Relaxed surfaces of KGa3Pt4 (P4/mmm)

Miller indices refer to the conventional cell with roughly a = 4.1 Å, c = 8.6 Å. A slab's termination, or an adsorbate's site, needn't be the most stable one. Unless it was free, the lattice is the bulk crystal's, which may come from another functional.

A (001) slab (12 Ga, 4 K and 16 Pt atoms), relaxed in r2SCAN+rVV10:
32
Lattice="5.7742 0 0 0 5.7742 0 0 0 32.8128" pbc="T T F"
K 0 0 7.579
Ga 2.887 0 9.198
Ga 0 2.887 9.198
Pt 1.444 1.444 10.59
Pt 4.331 1.444 10.59
Pt 1.444 4.331 10.59
Pt 4.331 4.331 10.59
Ga 0 0 12.088
Ga 2.887 2.887 12.088
Pt 1.444 1.444 13.606
Pt 4.33 1.444 13.606
Pt 1.444 4.33 13.606
Pt 4.33 4.33 13.606
Ga 2.887 0 15.04
Ga 0 2.887 15.04
K 0 0 16.406
K 2.887 2.887 16.407
Ga 2.887 0 17.773
Ga 0 2.887 17.773
Pt 1.443 1.443 19.207
Pt 4.331 1.443 19.207
Pt 1.443 4.331 19.207
Pt 4.331 4.331 19.207
Ga 0 0 20.724
Ga 2.887 2.887 20.725
Pt 1.443 1.443 22.223
Pt 4.331 1.443 22.223
Pt 1.443 4.331 22.223
Pt 4.331 4.331 22.223
Ga 2.887 0 23.615
Ga 0 2.887 23.615
K 2.887 2.887 25.233

A (111) slab (24 Ga, 8 K and 32 Pt atoms), relaxed in r2SCAN+rVV10:
64
Lattice="5.7742 0 0 0 18.1934 0 0 0 26.5114" pbc="T T F"
K 0 0.176 7.483
Pt 1.446 5.59 8.285
Pt 4.328 5.59 8.285
Pt 1.435 14.944 8.308
Pt 4.34 14.944 8.308
Ga 2.887 3.573 8.533
Ga 0 12.94 8.648
K 0 8.664 8.698
Ga 0 3.889 9.288
Ga 2.887 13.228 9.305
Ga 2.887 6.826 9.904
Pt 1.507 2.121 10.071
Pt 4.267 2.121 10.071
Pt 1.398 11.417 10.08
Pt 4.376 11.417 10.08
Ga 0 15.904 10.088
K 2.887 17.254 10.192
Ga 2.887 9.46 10.637
Ga 0 0.296 10.893
Pt 1.45 5.067 11.086
Pt 4.324 5.067 11.086
Pt 1.457 14.198 11.244
Pt 4.318 14.198 11.244
Ga 2.887 3.166 12.002
Ga 0 12.287 12.098
Pt 1.466 10.268 12.578
Pt 4.309 10.268 12.578
Pt 1.45 1.18 12.725
Pt 4.324 1.18 12.725
Ga 0 6.047 12.815
Ga 2.887 15.14 13.048
K 2.887 7.275 13.139
K 0 16.349 13.372
Ga 0 8.484 13.464
Ga 2.887 17.578 13.696
Pt 1.437 4.251 13.786
Pt 4.337 4.251 13.786
Pt 1.421 13.357 13.933
Pt 4.353 13.357 13.933
Ga 2.887 11.338 14.414
Ga 0 2.265 14.51
Pt 1.43 9.427 15.268
Pt 4.344 9.427 15.268
Pt 1.437 0.364 15.425
Pt 4.337 0.364 15.425
Ga 2.887 5.136 15.618
Ga 0 14.165 15.874
K 0 6.371 16.32
Pt 1.38 3.31 16.44
Pt 4.394 3.31 16.44
Ga 2.887 7.721 16.423
Pt 1.489 12.207 16.432
Pt 4.286 12.207 16.432
Ga 0 16.799 16.607
Ga 2.887 1.542 17.224
Ga 0 10.397 17.207
K 2.887 14.96 17.814
Ga 2.887 10.685 17.864
Ga 0 1.859 17.979
Pt 1.452 8.681 18.204
Pt 4.322 8.681 18.204
Pt 1.441 18.035 18.227
Pt 4.333 18.035 18.227
K 2.887 5.256 19.028

A (201) slab (36 Ga, 12 K and 48 Pt atoms), relaxed in r2SCAN+rVV10:
96
Lattice="8.166 0 0 0 17.7293 0 0 0 27.4797" pbc="T T F"
K 0 0.722 7.059
Ga 2.044 13.072 8.317
Ga 6.122 13.072 8.317
Ga 0 4.291 8.611
Ga 4.083 4.25 8.614
Pt 2.019 2.863 8.706
Pt 6.147 2.863 8.706
Pt 0 11.719 8.705
Pt 4.083 11.698 8.708
K 0 8.362 8.992
K 4.083 8.355 8.989
Pt 4.083 14.432 9.209
Pt 0 14.471 9.173
Pt 2.05 5.513 9.321
Pt 6.116 5.513 9.321
Ga 2.054 15.844 9.3
Ga 6.112 15.844 9.3
Ga 2.077 0.731 9.848
Ga 6.089 0.731 9.848
Pt 0 2.062 10.379
Pt 4.083 2.114 10.382
Pt 2.039 11.093 10.448
Pt 6.127 11.093 10.448
Ga 0 12.595 11.009
Ga 4.083 12.575 11.022
Pt 0 5.33 11.172
Pt 4.083 5.326 11.181
Pt 2.041 14.103 11.229
Pt 6.125 14.103 11.229
Ga 2.044 6.741 11.4
Ga 6.122 6.741 11.4
K 0 16.728 11.629
K 4.083 16.719 11.65
Ga 2.041 9.252 12.042
Ga 6.125 9.252 12.042
Pt 2.043 1.716 12.255
Pt 6.123 1.716 12.255
Pt 0 10.602 12.494
Pt 4.083 10.597 12.508
Ga 0 3.267 12.619
Ga 4.083 3.271 12.639
Pt 2.039 4.777 13.06
Pt 6.127 4.777 13.06
Pt 0 13.634 13.268
Pt 4.083 13.632 13.272
Ga 2.041 15.011 13.529
Ga 6.125 15.011 13.529
K 0 7.455 13.738
K 4.083 7.453 13.742
Ga 2.042 17.626 13.951
Ga 6.124 17.626 13.951
Pt 0 1.277 14.207
Pt 4.083 1.275 14.211
Pt 2.044 10.131 14.419
Pt 6.122 10.131 14.419
Ga 0 11.637 14.841
Ga 4.083 11.641 14.861
Pt 0 4.312 14.972
Pt 4.083 4.307 14.985
Pt 2.04 13.193 15.225
Pt 6.126 13.193 15.225
Ga 2.042 5.656 15.438
Ga 6.124 5.656 15.438
K 0 15.919 15.83
K 4.083 15.91 15.851
Ga 2.039 8.167 16.08
Ga 6.127 8.167 16.08
Pt 2.042 0.805 16.251
Pt 6.124 0.805 16.251
Pt 0 9.583 16.299
Pt 4.083 9.579 16.307
Ga 0 2.333 16.458
Ga 4.083 2.314 16.47
Pt 2.044 3.815 17.032
Pt 6.122 3.815 17.032
Pt 0 12.794 17.097
Pt 4.083 12.846 17.101
Ga 2.006 14.178 17.632
Ga 6.16 14.178 17.632
Pt 2.033 9.395 18.158
Pt 6.133 9.395 18.158
Ga 2.029 16.794 18.179
Ga 6.137 16.794 18.179
Pt 4.083 0.438 18.307
Pt 0 0.476 18.271
K 4.083 6.546 18.488
K 0 6.553 18.491
Pt 0 3.211 18.772
Pt 4.083 3.19 18.774
Pt 2.064 12.045 18.774
Pt 6.102 12.045 18.774
Ga 4.083 10.617 18.869
Ga 0 10.658 18.866
Ga 2.039 1.836 19.163
Ga 6.127 1.836 19.163
K 4.083 14.186 20.421

A (310) slab (27 Ga, 9 K and 36 Pt atoms), relaxed in r2SCAN+rVV10:
72
Lattice="8.6264 0 0 0 12.9115 0 0 0 27.1804" pbc="T T F"
Pt 4.318 5.108 7.676
K 8.623 8.929 7.895
Ga 2.932 3.147 8.016
Ga 5.698 3.142 8.015
Ga 4.316 9.034 8.524
Pt 4.314 11.478 8.955
Pt 2.948 0.937 9.113
Pt 5.68 0.936 9.114
K 0.003 5.018 9.107
Pt 2.941 7.105 9.209
Pt 5.687 7.103 9.211
Ga 1.805 11.707 9.278
Ga 6.823 11.705 9.279
Ga 4.312 5.124 10.072
Pt 2.726 9.697 10.411
Pt 5.902 9.697 10.413
K 0.001 1.346 10.478
Pt 2.715 3.269 10.522
Pt 5.91 3.268 10.523
Ga 1.279 7.72 10.905
Ga 7.348 7.72 10.907
Ga 4.313 1.394 11.177
Pt 2.787 12.297 11.61
Pt 5.84 12.298 11.61
Pt 2.642 5.811 11.773
Pt 5.984 5.81 11.773
K 0.001 10.483 11.989
Ga 4.313 10.321 12.296
Ga 1.249 3.827 12.407
Ga 7.377 3.827 12.407
Pt 2.734 8.379 12.896
Pt 5.891 8.377 12.897
Pt 2.737 1.929 13.041
Pt 5.889 1.928 13.041
Ga 1.319 0.001 13.59
Ga 7.307 -0.001 13.591
K 0 6.456 13.59
Ga 4.313 6.456 13.59
Pt 2.737 10.984 14.14
Pt 5.89 10.982 14.14
Pt 2.735 4.534 14.283
Pt 5.892 4.533 14.284
Ga 1.25 9.085 14.773
Ga 7.377 9.084 14.774
Ga 4.313 2.59 14.884
K 8.625 2.428 15.191
Pt 2.643 7.101 15.407
Pt 5.985 7.1 15.407
Pt 2.786 0.614 15.57
Pt 5.839 0.614 15.57
Ga 4.314 11.518 16.003
Ga 1.278 5.191 16.273
Ga 7.347 5.191 16.275
Pt 2.717 9.643 16.658
Pt 5.911 9.643 16.659
K 8.625 11.565 16.703
Pt 2.724 3.214 16.767
Pt 5.901 3.215 16.769
Ga 4.314 7.788 17.109
Ga 1.803 1.206 17.902
Ga 6.822 1.205 17.903
Pt 2.94 5.808 17.969
Pt 5.685 5.806 17.971
K 8.624 7.893 18.073
Pt 2.946 11.975 18.066
Pt 5.679 11.975 18.067
Pt 4.312 1.434 18.226
Ga 4.31 3.877 18.657
Ga 2.929 9.769 19.165
Ga 5.695 9.765 19.165
K 0.004 3.982 19.285
Pt 4.308 7.803 19.504

A (211) slab (36 Ga, 12 K and 48 Pt atoms), relaxed in r2SCAN+rVV10:
96
Lattice="9.5439 0 0 -2.5568 16.87 0 0 0 26.2783" pbc="T T F"
Ga 5.535 1.63 7.909
K 1.479 3.57 8.055
K 5.087 11.893 8.096
Pt 6.044 6.205 8.241
Pt 0.034 14.632 8.308
Ga 8.234 7.313 8.449
Ga 2.238 15.712 8.473
Pt 7.672 2.544 8.572
Pt -1.106 12.263 8.687
Ga 5.625 8.516 8.998
Ga 2.088 0.046 9.145
Pt 5.128 3.752 9.071
Pt 4.295 16.825 9.278
Pt 0.754 8.247 9.369
Ga 9.205 1.029 9.619
Ga 7.387 4.712 9.654
Pt 7.692 9.616 9.69
Ga 2.83 9.668 9.673
Ga 1.332 13.119 9.714
Pt 4.093 1.195 9.909
K 6.799 14.775 9.873
K 3.31 6.441 9.966
Pt 0.557 10.792 10.075
Pt 3.47 14.304 10.229
Pt -0.061 5.839 10.255
Pt 6.752 7.029 10.824
Ga 7.5 11.834 10.912
Pt 0.778 15.466 10.89
Pt 8.851 3.164 10.998
Ga 3.684 3.408 11.015
Pt 2.856 11.702 11.177
Ga -0.528 8.096 11.473
Ga 3.044 16.549 11.452
Ga 1.38 4.344 11.641
Ga 5.017 12.806 11.57
Pt 5.853 4.481 11.71
Pt 7.962 0.588 11.755
Pt 0.057 12.904 11.898
Pt 1.85 9.142 11.957
K 5.309 9.69 12.066
K 1.694 1.242 12.207
Pt 4.959 1.864 12.542
Pt -0.829 10.332 12.593
Pt 1.041 6.526 12.78
Pt 4.526 14.921 12.773
Ga 7.278 2.825 12.941
Ga 5.516 6.595 12.943
Ga -0.522 15.055 12.97
Ga 3.218 7.575 13.336
Ga 1.456 11.345 13.337
Ga 6.699 15.985 13.308
Pt 7.693 7.644 13.498
Pt 1.651 16.119 13.505
Pt 0.019 3.838 13.685
Pt 3.775 12.306 13.736
K 7.039 12.928 14.072
K 3.425 4.48 14.212
Pt 6.883 5.028 14.321
Pt 8.676 1.266 14.38
Pt 0.771 13.582 14.524
Pt 2.881 9.689 14.568
Ga 7.354 9.826 14.637
Ga 3.717 1.365 14.708
Ga -0.282 6.074 14.805
Ga 3.133 14.491 14.826
Pt 5.878 2.469 15.101
Ga 5.05 10.762 15.263
Pt -0.118 11.006 15.28
Ga 1.233 2.336 15.367
Pt 5.399 15.574 15.389
Pt 1.982 7.141 15.455
Pt -0.749 8.331 16.024
Pt 2.707 16.737 16.05
Pt 8.177 3.378 16.204
K 5.424 7.73 16.312
Pt 4.641 12.975 16.369
K -0.622 16.265 16.405
Ga 7.402 1.051 16.565
Ga 5.904 4.502 16.605
Pt 1.042 4.554 16.588
Ga 1.347 9.458 16.625
Ga -0.471 13.141 16.659
Pt 7.979 5.923 16.909
Pt 1.882 14.215 17
Ga 6.646 14.124 17.133
Pt 3.605 10.418 17.207
Ga 3.108 5.654 17.28
Pt 0.296 1.907 17.592
Pt 1.062 11.626 17.706
Ga 0.499 6.857 17.829
Ga 3.939 15.328 17.805
Pt 2.69 7.965 18.037
Pt 6.143 16.408 17.97
K 3.647 2.278 18.182
K 7.254 10.6 18.224
Ga 3.198 12.54 18.37

A (311) slab (27 Ga, 9 K and 36 Pt atoms), relaxed in r2SCAN+rVV10 with the first 28 atoms held:
72
Lattice="9.5439 0 0 -4.3036 11.8003 0 0 0 26.8499" pbc="T T F"
Pt 3.4 2.022 11.386
Ga 1.384 7.862 11.408
Pt 6.02 7.922 11.386
K 0 1.413 11.611
Pt 6.144 0.803 11.836
Pt -0.78 6.703 11.836
Ga 3.856 6.764 11.813
Ga -0.405 11.482 12.249
Ga -0.363 4.399 12.685
Pt 4.273 4.46 12.663
Pt -2.651 10.36 12.663
K 3.494 9.751 12.888
Pt 7.018 3.241 13.112
Ga 2.11 3.301 13.09
Pt 0.094 9.141 13.112
Ga -2.152 8.019 13.526
Pt 2.526 0.997 13.94
Pt 5.146 6.897 13.94
Ga 7.434 0.937 13.962
K 1.747 6.288 14.165
Pt -1.653 5.679 14.389
Ga -3.941 11.639 14.367
Pt 0.967 11.579 14.389
Ga 5.645 4.557 14.803
Pt 3.4 3.435 15.217
Ga 1.384 9.275 15.239
Pt 6.02 9.335 15.217
K 0 2.825 15.442
K -4.025 11.647 7.338
Ga 6.578 4.299 8.174
Pt -0.76 5.418 8.18
K 3.556 7.992 8.544
Ga -0.337 10.064 8.477
Ga -0.331 3.008 8.581
Pt 4.534 3.165 8.907
Pt 4.832 0.49 8.999
Ga 2.499 1.806 8.983
Pt -2.501 9.062 8.992
Pt 7.117 1.945 9.239
Pt 0.037 7.776 9.33
Ga -2.222 6.722 9.641
Ga 2.998 11.392 9.896
K 1.911 4.912 9.961
Pt 5.252 5.491 10.144
Pt -1.846 11.454 10.174
Ga 5.517 10.224 10.474
Pt -1.533 4.281 10.568
Pt 1.003 10.153 10.646
Ga 5.708 3.157 11.058
Pt -0.711 8.044 15.633
Pt 6.171 2.205 15.687
Ga 3.798 8.254 15.684
Ga 3.863 1.07 15.982
Pt 4.209 5.925 16.385
Pt -2.754 11.771 16.466
Ga -0.244 5.758 16.635
Pt 7.09 4.599 16.851
Pt 0.016 10.54 16.915
Ga 2.243 4.637 17.171
K 3.32 11.138 17.153
Ga -2.06 9.322 17.347
Pt 5.206 8.296 17.711
Pt 2.466 2.27 17.768
Pt 4.724 3.763 17.997
Pt -1.806 7.005 17.998
Pt 5.071 1.102 18.122
Ga 7.116 2.495 18.112
Ga 0.325 1.325 18.458
Ga 5.583 5.991 18.531
K 1.575 7.917 18.672
Pt -3.5 10.678 18.82
Ga -1.278 11.757 18.859

A (101) slab (18 Ga, 6 K and 24 Pt atoms), relaxed in r2SCAN+rVV10 with the first 18 atoms held:
48
Lattice="8.166 0 0 0 9.5439 0 0 0 26.6314" pbc="T T F"
Ga 0 2.152 11.47
Ga 4.083 2.152 11.47
Pt 2.041 3.524 12.12
Pt 6.124 3.524 12.12
Ga 2.041 8.16 12.056
Ga 6.124 8.16 12.056
Pt 0 9.45 12.666
Pt 4.083 9.45 12.666
K 0 6.05 13.316
K 4.083 6.05 13.316
Pt 0 2.651 13.965
Pt 4.083 2.651 13.965
Pt 2.041 8.577 14.511
Pt 6.124 8.577 14.511
Ga 2.041 3.941 14.576
Ga 6.124 3.941 14.576
Ga 0 0.405 15.161
Ga 4.083 0.405 15.161
Ga 0 3.381 7.989
Ga 2.012 1.582 8.123
Ga 6.154 1.582 8.123
K 0 7.199 8.258
Pt 2.147 4.099 8.739
Pt 6.019 4.099 8.739
Pt 4.083 2.168 9.049
Pt 0 0.855 9.149
K 4.083 8.128 9.12
Pt 0 4.412 10.4
Pt 4.083 4.529 10.519
Pt 2.091 0.785 10.822
Pt 6.075 0.785 10.822
Ga 2.032 5.77 10.798
Ga 6.134 5.77 10.798
Pt 1.992 1.772 15.809
Pt 6.173 1.772 15.809
Ga 2.051 6.331 15.833
Ga 6.115 6.331 15.833
Pt 0 7.572 16.113
Pt 4.083 7.689 16.231
Pt 4.083 1.702 17.482
K 0 3.972 17.512
Pt 0 0.388 17.582
Pt 1.936 8.002 17.892
Pt 6.23 8.002 17.892
K 4.083 4.901 18.373
Ga 2.071 0.975 18.509
Ga 6.095 0.975 18.509
Ga 4.083 8.72 18.642

A (212) slab (21 Ga, 7 K and 28 Pt atoms), relaxed in r2SCAN+rVV10:
56
Lattice="9.1298 0 0 1.826 9.3675 0 0 0 26.8327" pbc="T T F"
K 1.801 1.251 7.672
Ga 9.898 7.323 8.084
Pt 3.118 7.422 8.063
Pt 9.364 4.883 8.237
Ga 7.265 6.092 8.376
Ga 4.454 3.13 8.787
Pt 5.573 7.764 8.917
Pt 2.787 4.79 8.991
K 7.49 2.088 9.231
Ga 4.579 0.581 9.64
Pt 8.23 8.235 9.56
Pt 5.522 5.053 9.825
Ga 0.989 3.766 10.318
Ga 3.702 6.79 10.337
Pt 1.819 8.555 10.26
Pt 8.242 5.407 10.723
Pt 4.572 9.05 11.166
Ga 0.88 1.272 11.295
Pt 1.819 5.77 11.646
K 3.625 2.89 11.753
Ga 9.128 7.517 11.809
Pt 7.277 9.307 11.929
Ga 6.428 4.365 11.998
Pt 4.605 6.044 12.492
Pt 8.245 0.283 12.72
Ga 6.432 1.959 12.936
Pt 7.31 6.409 13.219
K 9.13 3.559 13.416
Ga 5.478 8.243 13.416
Pt 1.82 0.709 13.614
Ga 2.698 5.16 13.897
Pt 10.015 6.835 14.113
Pt 4.525 1.074 14.341
Ga 2.702 2.753 14.835
Pt 3.678 7.179 14.904
Ga 1.828 8.969 15.024
K 5.505 4.229 15.08
Pt 7.311 1.348 15.187
Ga 8.25 5.847 15.538
Pt 6.383 7.436 15.666
Pt 0.888 1.712 16.109
Ga 5.427 0.328 16.496
Ga 8.14 3.353 16.514
Pt 9.137 7.931 16.572
Pt 3.608 2.066 17.008
Ga 4.551 6.537 17.193
Pt 2.725 8.251 17.273
K 1.64 5.03 17.602
Pt 6.343 2.328 17.842
Pt 5.383 8.722 17.916
Ga 4.676 3.989 18.046
Ga 1.865 1.026 18.457
Pt 8.896 2.235 18.596
Ga 10.188 9.163 18.748
Pt 7.838 9.064 18.77
K 7.329 5.867 19.161

A (203) slab (42 Ga, 14 K and 56 Pt atoms), relaxed in r2SCAN+rVV10 with the first 42 atoms held:
112
Lattice="8.166 0 0 0 21.1588 0 0 0 27.2934" pbc="T T F"
Pt 2.041 9.313 11.935
Pt 6.124 9.313 11.935
Pt 0 19.892 11.935
Pt 4.083 19.892 11.935
Pt 2.041 2.391 12.029
Pt 6.124 2.391 12.029
Pt 0 12.971 12.029
Pt 4.083 12.971 12.029
K 0 16.431 11.982
K 4.083 16.431 11.982
Ga 2.041 6.967 12.774
Ga 6.124 6.967 12.774
Ga 0 10.551 12.814
Ga 4.083 10.551 12.814
Ga 2.041 14.134 12.855
Ga 6.124 14.134 12.855
K 0 4.67 13.647
K 4.083 4.67 13.647
Pt 0 8.131 13.6
Pt 4.083 8.131 13.6
Pt 2.041 18.71 13.6
Pt 6.124 18.71 13.6
Pt 0 1.209 13.693
Pt 4.083 1.209 13.693
Pt 2.041 11.789 13.693
Pt 6.124 11.789 13.693
Ga 2.041 16.365 14.438
Ga 6.124 16.365 14.438
Ga 2.041 2.373 14.52
Ga 6.124 2.373 14.52
Ga 0 19.948 14.479
Ga 4.083 19.948 14.479
Pt 2.041 6.949 15.265
Pt 6.124 6.949 15.265
K 0 14.068 15.311
K 4.083 14.068 15.311
Pt 0 17.529 15.265
Pt 4.083 17.529 15.265
Pt 2.041 0.028 15.358
Pt 6.124 0.028 15.358
Pt 0 10.607 15.358
Pt 4.083 10.607 15.358
Ga 2.036 1.293 7.702
Ga 6.13 1.293 7.702
K 4.083 18.715 7.81
Ga 4.083 3.161 7.926
K 0 19.307 8.222
Pt 4.083 0.532 8.629
K 0 6.429 8.595
Pt 0 1.581 8.835
Pt 1.917 3.596 8.838
Pt 6.249 3.596 8.838
Pt 2.043 11.729 8.895
Pt 6.123 11.729 8.895
Pt 0 15.435 8.953
Pt 4.083 15.44 8.975
K 4.083 6.719 9.206
Ga 0 12.978 9.406
Ga 4.083 12.969 9.415
Ga 2.014 9.368 9.458
Ga 6.152 9.368 9.458
Ga 2.031 16.593 9.451
Ga 6.135 16.593 9.451
Pt 1.987 21.121 10.234
Pt 6.179 21.121 10.234
Pt 0 10.501 10.332
Pt 4.083 10.466 10.315
Pt 2.04 14.175 10.388
Pt 6.126 14.175 10.388
Pt 4.083 3.558 10.515
Pt 0 3.632 10.677
Ga 2.044 18.784 11.042
Ga 6.122 18.784 11.042
Ga 4.083 1.11 11.145
Ga 2.039 4.838 11.161
Ga 6.127 4.838 11.161
Ga 0 1.113 11.257
Ga 4.083 8.227 16.037
Ga 2.044 4.503 16.132
Ga 6.122 4.503 16.132
Ga 0 8.23 16.148
Ga 2.039 11.715 16.251
Ga 6.127 11.715 16.251
Pt 4.083 5.708 16.616
Pt 0 5.783 16.778
Pt 2.043 16.324 16.905
Pt 6.123 16.324 16.905
Pt 0 20.033 16.978
Pt 4.083 19.999 16.961
Pt 2.096 9.379 17.06
Pt 6.07 9.379 17.06
Ga 2.052 13.906 17.842
Ga 6.114 13.906 17.842
Ga 2.069 21.131 17.835
Ga 6.097 21.131 17.835
Ga 0 17.53 17.878
Ga 4.083 17.522 17.888
K 0 2.621 18.087
Pt 0 15.059 18.318
Pt 4.083 15.064 18.341
Pt 2.04 18.77 18.399
Pt 6.126 18.77 18.399
Pt 2.166 5.744 18.456
Pt 6 5.744 18.456
Pt 4.083 7.759 18.458
K 4.083 2.911 18.698
Pt 0 8.809 18.665
K 4.083 11.193 19.071
Ga 0 6.18 19.367
K 0 11.785 19.483
Ga 2.047 8.048 19.592
Ga 6.119 8.048 19.592

A (312) slab (27 Ga, 9 K and 36 Pt atoms), relaxed in r2SCAN+rVV10 with the first 27 atoms held:
72
Lattice="10.3806 0 0 3.9567 11.2001 0 0 0 26.4831" pbc="T T F"
Ga 2.743 1.573 11.282
Pt 3.126 4.025 11.491
Pt 10.294 9.625 11.491
Ga 6.796 0.921 11.674
K 8.775 6.521 11.674
Pt 7.255 3.417 11.857
Pt 4.043 9.017 11.857
Ga 0.469 0.269 12.066
Ga 11.517 5.117 12.519
Pt 4.732 1.97 12.728
Pt 11.9 7.57 12.728
Ga 5.19 4.465 12.911
K 7.169 10.065 12.911
Pt 8.861 1.361 13.094
Pt 5.649 6.961 13.094
Ga 9.244 3.813 13.303
Ga 9.911 8.661 13.755
Pt 3.126 5.514 13.965
Pt 10.294 11.114 13.965
K 1.606 2.41 14.148
Ga 3.584 8.01 14.148
Pt 7.255 4.905 14.331
Pt 4.043 10.505 14.331
Ga 7.638 7.358 14.54
Ga 4.348 1.006 14.992
Pt 4.732 3.458 15.202
Pt 11.9 9.058 15.202
K 6.719 6.917 7.393
Ga 5.092 1.527 7.948
Pt 9.165 10.288 7.99
Pt 11.941 4.472 8.088
Ga 11.504 11.1 8.166
Pt 5.628 3.854 8.426
Pt 13.154 9.449 8.439
K 5.607 10.944 8.422
Ga 9.918 5.701 8.69
Pt 10.253 8.069 9.002
Pt 3.189 2.601 9.099
Ga 3.669 5.132 9.066
Pt 7.254 1.928 9.453
Ga 7.715 4.424 9.505
Pt 4.042 7.461 9.567
Ga 8.293 9.161 10.017
K 10.341 2.734 10.07
Pt 4.701 0.455 10.317
Pt 11.877 6.035 10.273
Ga 12.28 8.499 10.475
Pt 12.807 11.07 10.611
Pt 5.737 5.498 10.661
Ga 6.068 7.967 10.797
Ga 8.401 0.382 15.289
Pt 8.878 2.906 15.52
K 10.435 6.041 15.482
Pt 5.691 8.495 15.481
Ga 5.903 10.899 16.035
Ga 2.736 4.551 16.32
Pt 6.377 1.486 16.397
Pt 3.083 7.022 16.369
Ga 6.774 3.928 16.651
Pt 10.391 0.927 16.837
Pt 7.347 6.492 16.874
Ga 10.935 3.282 17.138
K 8.813 9.647 17.084
Pt 3.886 9.482 17.306
Pt 4.856 5.201 17.358
Pt 11.918 10.787 17.573
Ga 11.922 8.343 17.736
Ga 5.274 7.549 17.8
Pt 8.86 4.353 17.898
Ga 8.373 1.925 18.16
Ga 9.257 6.674 18.421
K 3.892 2.262 18.551

A (213) slab (42 Ga, 14 K and 56 Pt atoms), relaxed in r2SCAN+rVV10:
112
Lattice="10.3806 0 0 3.2119 17.975 0 0 0 26.3501" pbc="T T F"
K 2.577 6.878 7.848
K 4.49 15.753 7.828
Ga 6.857 0.423 8.006
Pt 7.35 7.585 8.061
Pt 9.678 15.954 8.357
Ga 9.761 1.264 8.625
Ga 4.587 3.906 8.565
Ga 5.963 12.704 8.553
Pt 6.54 5.243 8.748
Pt 9.888 7.877 8.679
Pt 7.837 14.148 8.718
Pt 12.063 17.087 8.712
Ga 10.249 10.195 9.108
K 4.557 9.985 9.173
K 3.116 1.157 9.419
Pt 6.429 2.468 9.382
Ga 8.496 3.957 9.439
Pt 7.953 11.432 9.359
Ga 9.95 13.047 9.364
Pt 11.924 14.525 9.448
Pt 10.439 5.48 9.574
Ga 3.577 13.153 9.823
Ga 2.17 4.246 9.942
Ga 7.623 16.204 10.029
Ga 6.006 7.25 10.11
Pt 11.924 11.711 10.091
Pt 10.537 2.794 10.225
Pt 7.946 8.809 10.307
Pt 9.577 17.741 10.397
Pt 1.61 8.957 10.692
Pt 0.115 0.018 10.784
Pt 7.995 5.963 11.105
Pt 9.568 14.975 11.085
Ga 11.692 16.462 11.148
Ga 10.024 7.468 11.158
Ga 3.715 7.717 11.36
Pt 3.406 15.115 11.445
Ga 5.339 16.681 11.369
Pt 1.822 6.175 11.548
K 6.407 13.691 11.531
K 4.893 4.734 11.605
Ga 5.938 1.765 11.722
Ga 7.423 10.731 11.681
Pt 7.98 3.194 11.835
Pt 9.471 12.192 11.776
Pt 3.242 12.392 12.207
Pt 1.753 3.444 12.334
Ga 11.532 10.84 12.429
Ga 10.03 1.883 12.552
Pt 9.407 9.443 12.622
Pt 7.902 0.458 12.65
Pt 1.78 0.632 12.935
Pt 3.293 9.613 12.887
Ga 3.755 2.153 13.005
Ga 5.242 11.14 12.954
K 6.424 8.127 13.175
K 8.03 17.114 13.175
Ga 9.093 14.1 13.345
Ga 7.605 5.114 13.396
Pt 11.068 15.621 13.415
Pt 9.555 6.64 13.463
Pt 3.441 6.811 13.728
Pt 4.946 15.795 13.7
Ga 2.818 14.37 13.798
Ga 1.315 5.414 13.921
Pt 11.094 12.809 14.016
Pt 9.606 3.861 14.143
Pt 4.867 13.059 14.515
Pt 3.376 4.061 14.574
Ga 6.91 14.488 14.628
Ga 5.425 5.522 14.669
K 7.955 11.52 14.745
K 6.441 2.562 14.819
Pt 11.026 10.078 14.802
Pt 9.441 1.138 14.905
Ga 9.132 8.536 14.99
Ga 10.721 17.547 14.981
Ga 2.824 8.785 15.192
Pt 4.853 10.29 15.245
Ga 4.367 17.766 15.203
Pt 3.28 1.278 15.265
Pt 12.733 16.235 15.566
Pt 11.237 7.296 15.658
Pt 4.902 7.444 16.043
Pt 6.482 16.487 15.953
Pt 12.691 13.459 16.125
Ga 6.842 9.003 16.24
Ga 5.225 0.049 16.321
Pt 0.924 4.542 16.259
Ga 10.677 12.007 16.408
Ga 9.27 3.101 16.527
Pt 2.409 10.773 16.776
Pt 0.924 1.728 16.902
Ga 4.351 12.296 16.911
K 9.731 15.096 16.931
Ga 2.897 3.206 16.986
Pt 4.895 4.821 16.992
Pt 6.419 13.785 16.968
Ga 2.599 6.059 17.242
K 8.29 6.268 17.178
Pt 5.011 2.105 17.632
Pt 6.308 11.01 17.602
Pt 3.996 17.141 17.638
Pt 2.959 8.376 17.671
Ga 3.086 14.989 17.725
Ga 6.885 3.549 17.797
Ga 8.261 12.347 17.785
Pt 3.17 0.299 17.993
Pt 5.497 8.669 18.289
Ga 5.991 15.83 18.344
K 8.358 0.501 18.522
K 10.271 9.375 18.502
